Relaxed surfaces of MgTi2N3 (Immm)

Miller indices refer to the conventional cell with roughly a = 3.0 Å, b = 4.2 Å, c = 9.0 Å. A slab's termination, or an adsorbate's site, needn't be the most stable one. Unless it was free, the lattice is the bulk crystal's, which may come from another functional.

A (010) slab (5 Mg, 15 N and 10 Ti atoms), relaxed in r2SCAN:
30
Lattice="2.9958 0 0 0 9.062 0 0 0 23.1484" pbc="T T F"
Mg 0 0 7.277
N 1.498 1.624 7.348
N 1.498 4.531 7.315
N 1.498 7.438 7.348
Ti 0 3.017 7.501
Ti 0 6.045 7.501
N 0 0 9.444
N 0 2.982 9.434
N 0 6.08 9.434
Ti 1.498 1.444 9.489
Mg 1.498 4.531 9.483
Ti 1.498 7.618 9.489
Mg 0 0 11.574
N 1.498 1.556 11.574
Ti 0 3.035 11.574
N 1.498 4.531 11.574
Ti 0 6.027 11.574
N 1.498 7.506 11.574
N 0 0 13.705
Ti 1.498 1.444 13.659
N 0 2.982 13.714
Mg 1.498 4.531 13.665
N 0 6.08 13.714
Ti 1.498 7.618 13.659
Ti 0 3.017 15.648
Ti 0 6.045 15.648
N 1.498 1.624 15.8
N 1.498 4.531 15.834
N 1.498 7.438 15.8
Mg 0 0 15.872

A (103) slab (5 Mg, 15 N and 10 Ti atoms), relaxed in r2SCAN:
30
Lattice="4.2242 0 0 -2.1121 6.3815 0 0 0 23.2891" pbc="T T F"
Mg 2.112 2.153 7.334
N 0 6.327 7.317
N 0 2.17 7.411
N 2.112 4.355 7.403
Ti 0 0.034 7.532
Ti 0 4.308 7.509
N 0 0.072 9.468
Mg 2.112 0.075 9.531
Ti 0 2.166 9.524
N 0 4.265 9.46
N 2.112 2.212 9.562
Ti 2.112 4.276 9.559
Ti 0 0.048 11.644
N 0 2.172 11.619
Ti 2.112 2.22 11.645
Mg 0 4.325 11.645
N 2.112 4.325 11.645
N 2.112 0.096 11.67
N 0 0.056 13.727
Ti 2.112 4.374 13.73
Ti 2.112 0.102 13.765
Mg 0 2.193 13.759
N 2.112 2.196 13.821
N 0 4.384 13.829
Ti 2.112 2.234 15.757
Ti 0 4.341 15.78
N 2.112 0.098 15.878
N 2.112 4.295 15.886
Mg 0 0.115 15.955
N 0 2.323 15.972
